Relaxed surfaces of CoAs (P63/mmc)

Miller indices refer to the conventional cell with roughly a = 3.5 Å, c = 5.1 Å. A slab's termination, or an adsorbate's site, needn't be the most stable one. Unless it was free, the lattice is the bulk crystal's, which may come from another functional.

A (10-11) slab (16 As and 16 Co atoms), relaxed in RPBE with the first 14 atoms held:
32
Lattice="6.1992 0 0 2.069 6.874 0 0 0 24.603" pbc="T T F"
As 5.163 2.203 10.76
As 6.197 5.64 10.76
Co 3.096 0.951 10.979
Co 4.13 4.388 10.979
As 2.063 3.135 11.198
As 3.098 6.572 11.198
Co 5.161 0.329 12.301
Co 6.195 3.766 12.301
As 3.094 0.96 13.405
As 4.128 4.397 13.405
Co 2.061 3.145 13.624
Co 3.096 6.582 13.624
As 6.193 1.892 13.843
As 7.228 5.329 13.843
As 6.852 3.571 7.811
As 8.108 6.856 7.922
As 2.977 1.155 8.328
Co 5.075 2.042 8.433
As 4.121 4.177 8.522
Co 6.129 5.798 8.472
Co 3.778 6.33 9.088
Co 1.103 1.931 9.511
Co 1.925 4.643 9.484
Co 4.054 2.164 15.092
Co 5.3 6.327 15.119
Co 3.447 4.64 15.515
Co 7.296 5.171 16.131
As 3.105 6.792 16.081
Co 6.281 2.053 16.17
As 2.18 2.94 16.275
As 5.317 4.114 16.681
As 4.503 0.524 16.792

A (10-11) slab with H added as an adsorbate (16 As, 16 Co and 1 H atoms), relaxed in RPBE with the first 17 atoms held:
33
Lattice="6.1992 0 0 2.069 6.874 0 0 0 24.603" pbc="T T F"
As 6.852 3.571 6.561
As 8.108 6.856 6.672
As 2.977 1.155 7.078
Co 5.075 2.042 7.183
Co 6.129 5.798 7.222
As 4.121 4.177 7.272
Co 3.778 6.33 7.838
Co 1.925 4.643 8.234
Co 1.103 1.931 8.261
As 5.163 2.203 9.51
As 6.197 5.64 9.51
Co 3.096 0.951 9.729
Co 4.13 4.388 9.729
As 2.063 3.135 9.948
As 3.098 6.572 9.948
Co 5.161 0.329 11.051
Co 6.195 3.766 11.051
As 2.914 1.014 12.091
As 4.141 4.196 12.144
Co 3.117 6.38 12.353
As 7.082 5.373 12.546
As 6.213 1.837 12.586
Co 1.955 3.209 12.746
Co 4.083 2.159 13.716
Co 5.369 6.432 13.897
Co 3.593 4.642 14.28
Co 7.475 5.276 14.787
As 3.169 6.827 14.766
Co 6.387 2.099 14.868
As 2.298 3.013 15.206
As 5.511 4.217 15.415
As 4.598 0.628 15.536
H 5.248 4.409 16.921

A (10-11) slab with H added as an adsorbate (16 As, 16 Co and 1 H atoms), relaxed in RPBE with the first 17 atoms held:
33
Lattice="6.1992 0 0 2.069 6.874 0 0 0 24.603" pbc="T T F"
As 6.852 3.571 6.561
As 8.108 6.856 6.672
As 2.977 1.155 7.078
Co 5.075 2.042 7.183
Co 6.129 5.798 7.222
As 4.121 4.177 7.272
Co 3.778 6.33 7.838
Co 1.925 4.643 8.234
Co 1.103 1.931 8.261
As 5.163 2.203 9.51
As 6.197 5.64 9.51
Co 3.096 0.951 9.729
Co 4.13 4.388 9.729
As 2.063 3.135 9.948
As 3.098 6.572 9.948
Co 5.161 0.329 11.051
Co 6.195 3.766 11.051
As 2.894 1.017 12.077
As 4.15 4.2 12.159
Co 3.11 6.355 12.353
As 6.208 1.825 12.595
As 7.078 5.368 12.559
Co 1.922 3.217 12.779
Co 4.077 2.184 13.672
Co 5.356 6.413 13.849
Co 3.566 4.629 14.304
As 3.176 6.815 14.739
Co 6.322 2.048 14.883
Co 7.376 5.216 14.95
As 2.246 2.985 15.211
As 5.431 4.112 15.427
As 4.512 0.629 15.516
H 7.628 5.173 16.427

A (10-11) slab with H added as an adsorbate (16 As, 16 Co and 1 H atoms), relaxed in RPBE with the first 17 atoms held:
33
Lattice="6.1992 0 0 2.069 6.874 0 0 0 24.603" pbc="T T F"
As 6.852 3.571 6.561
As 8.108 6.856 6.672
As 2.977 1.155 7.078
Co 5.075 2.042 7.183
Co 6.129 5.798 7.222
As 4.121 4.177 7.272
Co 3.778 6.33 7.838
Co 1.925 4.643 8.234
Co 1.103 1.931 8.261
As 5.163 2.203 9.51
As 6.197 5.64 9.51
Co 3.096 0.951 9.729
Co 4.13 4.388 9.729
As 2.063 3.135 9.948
As 3.098 6.572 9.948
Co 5.161 0.329 11.051
Co 6.195 3.766 11.051
As 2.891 1.012 12.053
As 4.186 4.203 12.263
Co 3.108 6.3 12.35
As 7.087 5.348 12.538
As 6.252 1.826 12.556
Co 1.961 3.217 12.783
Co 4.124 2.167 13.622
Co 5.359 6.379 13.799
Co 3.591 4.579 14.544
As 3.225 6.847 14.674
Co 6.402 2.097 14.836
Co 7.43 5.29 14.81
As 2.417 2.699 15.205
As 4.598 0.618 15.465
As 5.589 4.155 15.486
H 2.492 4.794 15.774

A (10-11) slab with S added as an adsorbate (16 As, 16 Co and 1 S atoms), relaxed in RPBE with the first 17 atoms held:
33
Lattice="6.1992 0 0 2.069 6.874 0 0 0 24.603" pbc="T T F"
As 6.852 3.571 6.561
As 8.108 6.856 6.672
As 2.977 1.155 7.078
Co 5.075 2.042 7.183
Co 6.129 5.798 7.222
As 4.121 4.177 7.272
Co 3.778 6.33 7.838
Co 1.925 4.643 8.234
Co 1.103 1.931 8.261
As 5.163 2.203 9.51
As 6.197 5.64 9.51
Co 3.096 0.951 9.729
Co 4.13 4.388 9.729
As 2.063 3.135 9.948
As 3.098 6.572 9.948
Co 5.161 0.329 11.051
Co 6.195 3.766 11.051
As 2.905 1.004 12.037
As 4.19 4.185 12.205
Co 3.134 6.269 12.297
As 6.235 1.829 12.54
Co 1.98 3.206 12.63
As 7.128 5.35 12.612
Co 4.114 2.2 13.593
Co 5.354 6.418 13.809
Co 3.501 4.603 14.461
As 3.224 6.871 14.598
Co 6.345 2.05 14.828
Co 7.354 5.421 14.984
As 2.348 2.698 15.286
As 5.547 4.124 15.299
As 4.472 0.717 15.521
S 2.51 4.693 16.543

A (10-11) slab with S added as an adsorbate (16 As, 16 Co and 1 S atoms), relaxed in RPBE with the first 17 atoms held:
33
Lattice="6.1992 0 0 2.069 6.874 0 0 0 24.603" pbc="T T F"
As 6.852 3.571 6.561
As 8.108 6.856 6.672
As 2.977 1.155 7.078
Co 5.075 2.042 7.183
Co 6.129 5.798 7.222
As 4.121 4.177 7.272
Co 3.778 6.33 7.838
Co 1.925 4.643 8.234
Co 1.103 1.931 8.261
As 5.163 2.203 9.51
As 6.197 5.64 9.51
Co 3.096 0.951 9.729
Co 4.13 4.388 9.729
As 2.063 3.135 9.948
As 3.098 6.572 9.948
Co 5.161 0.329 11.051
Co 6.195 3.766 11.051
As 2.849 1.023 12.054
As 4.162 4.194 12.179
Co 3.1 6.323 12.372
As 6.218 1.82 12.617
As 7.052 5.365 12.551
Co 1.904 3.231 12.86
Co 4.087 2.178 13.594
Co 5.38 6.441 13.824
Co 3.663 4.597 14.367
Co 7.482 5.191 14.839
As 3.21 6.777 14.762
Co 6.35 1.989 14.94
As 2.284 2.965 15.227
As 4.45 0.666 15.51
As 5.51 4.083 15.535
S 6.753 5.532 16.946

A (10-11) slab (16 As and 16 Co atoms), relaxed in RPBE with the first 17 atoms held:
32
Lattice="6.1992 0 0 2.069 6.874 0 0 0 24.603" pbc="T T F"
As 6.852 3.571 6.561
As 8.108 6.856 6.672
As 2.977 1.155 7.078
Co 5.075 2.042 7.183
Co 6.129 5.798 7.222
As 4.121 4.177 7.272
Co 3.778 6.33 7.838
Co 1.925 4.643 8.234
Co 1.103 1.931 8.261
As 5.163 2.203 9.51
As 6.197 5.64 9.51
Co 3.096 0.951 9.729
Co 4.13 4.388 9.729
As 2.063 3.135 9.948
As 3.098 6.572 9.948
Co 5.161 0.329 11.051
Co 6.195 3.766 11.051
As 2.896 1.025 12.075
As 4.163 4.21 12.175
Co 3.108 6.368 12.367
As 7.094 5.358 12.548
As 6.223 1.834 12.584
Co 1.954 3.215 12.756
Co 4.093 2.17 13.688
Co 5.367 6.406 13.816
Co 3.607 4.629 14.335
Co 7.427 5.22 14.804
As 3.172 6.799 14.781
Co 6.372 2.085 14.864
As 2.311 2.963 15.192
As 5.502 4.154 15.43
As 4.578 0.592 15.481
